Relaxed surfaces of Li3ZnAlAuAs3 (C2221)

Miller indices refer to the conventional cell with roughly a = 17.8 Å, b = 6.0 Å, c = 6.0 Å. A slab's termination, or an adsorbate's site, needn't be the most stable one. Unless it was free, the lattice is the bulk crystal's, which may come from another functional.

A (310) slab (6 Al, 18 As, 6 Au, 18 Li and 6 Zn atoms), relaxed in r2SCAN:
54
Lattice="5.9608 0 0 0 12.6459 0 0 0 25.0653" pbc="T T F"
As 4.634 9.553 6.732
Li 2.873 3.022 7.003
Li 2.713 11.365 7.115
As 4.35 5.127 7.212
Li 2.955 7.523 7.171
As 4.408 0.959 7.303
Au 5.607 7.353 7.673
Zn 5.549 3.086 7.817
Al 5.419 11.51 7.912
Li 0.484 9.338 9.247
Au 3.812 9.659 9.164
Zn 2.959 1.019 9.346
As 1.596 3.123 9.297
Li 0.038 5.198 9.301
Al 3.052 5.173 9.295
As 1.631 7.201 9.437
As 1.394 11.657 9.37
Li 5.949 1.122 9.578
Li 3.003 11.305 11.291
As 4.477 5.275 11.389
Al 0.061 7.257 11.415
As 4.324 0.884 11.534
Au 5.924 3.049 11.477
Zn 0.023 11.532 11.525
Li 2.961 3.167 11.562
Li 3.018 7.34 11.579
As 4.664 9.36 11.552
Li 0.037 0.9 13.486
Li 5.942 5.073 13.503
As 1.344 7.356 13.531
Zn 3.003 9.354 13.54
As 1.683 11.526 13.513
Au 2.944 5.19 13.589
Al 3.041 0.983 13.651
As 1.496 2.965 13.676
Li 0.023 9.581 13.774
Li 2.969 7.118 15.487
As 4.611 1.039 15.629
Zn 5.939 7.221 15.719
As 4.374 9.229 15.695
Li 3.019 3.042 15.764
Al 0.072 3.067 15.771
As 4.576 5.117 15.769
Li 3.465 11.548 15.818
Au 0.831 11.227 15.901
Zn 2.568 5.154 17.248
Al 2.438 9.376 17.153
Au 2.626 0.887 17.392
As 1.428 7.281 17.762
Li 5.936 0.717 17.894
As 1.37 3.113 17.854
Li 5.694 9.521 17.951
Li 5.854 5.218 18.062
As 1.654 11.333 18.333

A (310) slab (6 Al, 18 As, 6 Au, 18 Li and 6 Zn atoms), relaxed in r2SCAN with the first 18 atoms held:
54
Lattice="5.9608 0 0 0 12.6459 0 0 0 24.9405" pbc="T T F"
As 1.615 3.13 11.348
Li 0 5.131 11.337
Li 0 9.334 11.325
Zn 2.98 0.989 11.412
Al 2.98 5.207 11.414
Au 2.98 9.448 11.44
As 1.366 11.602 11.389
As 1.49 7.219 11.514
Li 0 1.146 11.57
As 4.471 5.284 13.427
Li 2.98 11.357 13.37
Au 0 3.055 13.501
Al 0 7.296 13.527
Zn 0 11.513 13.529
As 4.346 0.901 13.551
Li 2.98 3.168 13.615
Li 2.98 7.371 13.603
As 4.595 9.373 13.593
As 1.753 7.366 6.752
Li 5.776 9.202 6.859
Li 5.808 1.166 7.006
As 1.334 3.275 7.081
Li 5.864 5.46 7.216
As 1.328 11.43 7.232
Au 2.486 1.048 7.633
Zn 2.576 5.263 7.727
Al 2.462 9.386 7.879
Au 0.662 7.644 9.089
Zn 0.084 3.116 9.222
Li 2.996 3.057 9.162
As 4.535 9.556 9.164
Al 5.945 11.63 9.285
As 4.559 1.021 9.365
As 4.422 5.171 9.364
Li 2.971 11.667 9.377
Li 3.369 7.389 9.599
Li 0.389 5.114 15.342
Li 5.952 0.836 15.563
As 1.442 7.332 15.576
As 1.579 11.482 15.575
Al 2.965 0.873 15.655
Zn 3.065 9.387 15.719
As 1.555 2.947 15.777
Li 0.016 9.446 15.778
Au 3.643 4.859 15.851
Al 5.443 3.117 17.062
Zn 5.557 7.24 17.213
Au 5.466 11.455 17.307
As 4.309 1.073 17.709
Li 2.884 7.043 17.725
As 4.314 9.228 17.859
Li 2.828 11.337 17.934
Li 2.796 3.301 18.081
As 4.734 5.137 18.188

A (011) slab (10 Al, 30 As, 10 Au, 30 Li and 10 Zn atoms), relaxed in r2SCAN:
90
Lattice="8.4541 0 0 0 17.7826 0 0 0 22.9466" pbc="T T F"
As 2.138 9.064 6.75
As 6.302 3.084 6.885
Li 8.258 1.484 7.044
Li 4.065 7.174 6.984
Li 0.005 12.949 7.033
Li 4.213 13.425 6.994
Li 4.465 1.206 7.084
Li 0.144 7.516 7.217
As 1.986 14.735 7.157
As 6.425 14.814 7.187
As 2.096 2.948 7.27
As 6.215 8.814 7.284
Zn 8.356 4.083 7.739
Au 0.034 10.14 7.715
Al 0.012 15.912 7.736
Zn 4.269 4.012 7.775
Au 4.191 15.96 7.756
Al 4.102 9.87 7.864
Au 2.459 7.917 9.084
As 0.032 0.082 9.219
Au 6.22 1.796 9.199
As 4.169 11.943 9.176
Al 2.068 1.574 9.302
Li 2.083 4.731 9.337
As 8.361 5.989 9.319
Al 6.333 7.431 9.311
Zn 2.067 13.442 9.312
Zn 6.293 13.474 9.304
Li 6.344 4.406 9.398
As 4.31 5.966 9.39
Li 6.32 10.511 9.387
Li 2.105 16.284 9.408
Li 6.284 16.526 9.393
As 4.104 0.121 9.47
Li 2.019 10.528 9.461
As 8.401 11.992 9.522
As 2.017 3.041 11.346
As 6.401 8.897 11.41
As 6.138 14.84 11.439
Li 8.406 1.399 11.473
Li 4.179 1.683 11.473
Zn 4.179 4.502 11.473
Zn 8.406 4.512 11.473
Li 8.406 7.329 11.473
Li 4.179 7.544 11.473
As 1.957 8.897 11.537
Au 4.179 10.372 11.473
Al 8.406 10.421 11.473
Li 4.179 13.116 11.473
Li 8.406 13.635 11.473
As 2.22 14.84 11.507
Au 8.406 16.298 11.473
Al 4.179 16.373 11.473
As 6.34 3.041 11.601
As 8.411 11.992 13.424
As 4.253 0.121 13.477
Li 2.014 4.406 13.548
Li 6.338 10.528 13.485
Li 6.253 16.284 13.539
Al 6.289 1.574 13.644
Li 6.275 4.731 13.61
As 4.048 5.966 13.557
As 8.45 5.989 13.628
Al 2.024 7.431 13.636
Li 2.038 10.511 13.56
Zn 6.29 13.442 13.635
Zn 2.065 13.474 13.643
Li 2.074 16.526 13.554
As 8.326 0.082 13.728
Au 2.137 1.796 13.747
As 4.189 11.943 13.77
Au 5.898 7.917 13.863
Al 4.256 9.87 15.083
Zn 4.089 4.012 15.171
Zn 0.002 4.083 15.208
Au 8.324 10.14 15.232
Al 8.346 15.912 15.21
Au 4.167 15.96 15.19
As 6.261 2.948 15.677
Li 8.213 7.516 15.73
As 2.142 8.814 15.663
As 6.371 14.735 15.79
As 1.932 14.814 15.76
Li 3.892 1.206 15.863
Li 0.099 1.484 15.902
Li 8.353 12.949 15.914
Li 4.292 7.174 15.963
Li 4.145 13.425 15.953
As 2.056 3.084 16.062
As 6.219 9.064 16.197

A (111) slab (6 Al, 18 As, 6 Au, 18 Li and 6 Zn atoms), relaxed in r2SCAN with the first 18 atoms held:
54
Lattice="8.4541 0 0 2.1256 9.139 0 0 0 25.899" pbc="T T F"
Li 4.203 6.123 11.222
Li 8.43 6.356 11.278
As 2.188 7.695 11.496
As 6.218 7.65 11.686
Au 6.304 0.008 11.941
Al 4.203 9.118 11.934
Li 6.304 2.648 12.569
Li 2.077 3.069 12.669
As 8.282 4.281 12.916
As 4.327 4.263 12.994
Au 2.077 5.71 13.297
Al 6.304 5.739 13.303
Li 2.077 8.501 13.96
Li 6.304 8.734 14.015
As 2.026 0.988 14.206
As 6.332 0.925 14.472
Zn 4.179 2.363 14.673
Zn 8.406 2.377 14.677
Li 8.37 6.925 6.904
As 6.398 8.865 7.108
Li 4.463 7.179 7.276
As 2.032 8.48 7.504
Au 2.119 0.547 8.193
Li 2.145 3.56 8.247
Al 6.27 0.29 8.281
Li 6.323 4.238 8.605
As 4.064 5.194 8.78
As 8.612 5.222 8.88
Au 6.781 7.113 9.019
Al 2.14 6.633 9.173
Li 4.141 0.486 9.925
Li 8.456 0.557 9.895
As 6.293 2 10.059
As 2.088 1.949 10.394
Zn 4.176 3.405 10.475
Zn 8.431 3.386 10.521
Li 8.416 5.238 15.24
Li 4.165 5.493 15.282
As 6.382 6.805 15.626
As 1.992 6.696 15.932
Al 8.408 8.185 16.152
Au 4.241 8.301 16.265
Li 2.047 1.697 16.669
Li 6.267 1.934 16.82
Au 6.266 4.601 16.852
Al 2.015 4.563 17.04
As 4.079 3.332 17.12
As 8.452 3.291 17.149
Li 6.047 7.375 18.204
Zn 4.101 1.136 18.332
Zn 8.444 1.116 18.32
Li 2.218 7.575 18.379
As 8.375 9.036 18.465
As 4.187 9.092 18.805

A (110) slab (4 Al, 12 As, 4 Au, 12 Li and 4 Zn atoms), relaxed in r2SCAN:
36
Lattice="5.9608 0 0 0 9.383 0 0 0 24.717" pbc="T T F"
Li 5.563 8.104 6.496
As 4.417 6.025 7.123
Li 3.011 4.054 7.808
Au 3.051 1.205 7.899
As 1.436 8.796 8.057
Zn 5.724 4.537 8.476
Al 3.08 7.021 8.888
As 4.733 2.418 9.145
Li 0.053 6.973 9.072
Al 0.078 0.444 9.923
As 1.708 5.13 9.881
Li 2.973 0.433 10.283
As 4.509 8.005 10.806
Zn 3.022 3.228 10.905
Li 0.106 3.496 11.126
As 1.368 1.42 11.838
Au 0.087 6.096 11.8
Li 3.015 6.185 11.901
Li 0.035 8.751 12.816
As 4.349 4.133 12.879
Au 3.067 8.84 12.917
Li 3.086 2.056 13.591
Zn 0.042 2.325 13.812
As 1.528 6.931 13.911
Li 5.953 5.119 14.434
As 4.688 0.422 14.836
Al 3.058 5.109 14.794
As 1.753 3.134 15.572
Li 3.033 7.962 15.645
Al 0.099 7.915 15.829
Zn 2.743 1.015 16.241
As 4.416 6.14 16.66
Au 0.07 4.348 16.818
Li 0.03 1.499 16.909
As 1.436 8.911 17.594
Li 2.583 6.832 18.221

A (311) slab (6 Al, 18 As, 6 Au, 18 Li and 6 Zn atoms), relaxed in r2SCAN with the first 18 atoms held:
54
Lattice="8.4541 0 0 -2.0773 10.9205 0 0 0 22.9687" pbc="T T F"
Li 4.203 3.488 10.613
Li 6.328 7.114 10.603
Li 4.227 10.683 10.552
Li 2.101 7.309 10.742
Li 2.077 0.115 10.803
Li -0.024 3.683 10.752
As -0.051 8.528 11.443
As -0.172 1.144 11.488
As 2.188 4.842 11.458
As 4.327 1.098 11.553
As 6.218 4.728 11.617
As 4.254 8.37 11.666
Au 2.077 2.324 12.379
Al 6.304 2.348 12.396
Au -0.024 6.018 12.417
Al 4.203 5.994 12.4
Zn 2.101 9.626 12.394
Zn 6.328 9.637 12.402
Li 2.091 2.237 7.166
Li -0.117 5.888 7.167
Li 6.242 9.744 7.245
Li 6.319 2.579 7.312
Li 2.212 9.656 7.293
Li 4.32 6.116 7.451
As 6.293 0.15 7.985
As 4.066 3.596 8.047
As 6.457 7.339 8.007
As 0.123 3.536 8.146
As 1.984 7.161 8.126
As 0.031 10.808 8.189
Au 6.328 4.823 8.736
Au 4.218 8.536 8.665
Zn -0.049 1.157 8.885
Zn 4.213 1.192 8.872
Al 2.085 4.785 8.894
Al -0.026 8.433 8.905
Li -0.024 8.269 13.913
Li 0.054 1.092 14.001
Li 1.952 4.608 13.967
Li 4.075 1.172 14.107
Li 6.333 4.782 14.106
Li 4.184 8.472 14.153
As 6.315 2.371 15.004
As 4.151 6.045 14.986
As 6.402 9.506 15.123
As 1.981 9.583 15.114
Au 4.057 3.565 15.348
Au 4.222 10.808 15.302
As -0.013 5.846 15.44
Zn 6.333 7.104 15.46
Zn 2.038 7.16 15.481
As 1.971 2.197 15.642
Al -0.094 3.44 15.696
Al -0.068 10.701 15.691
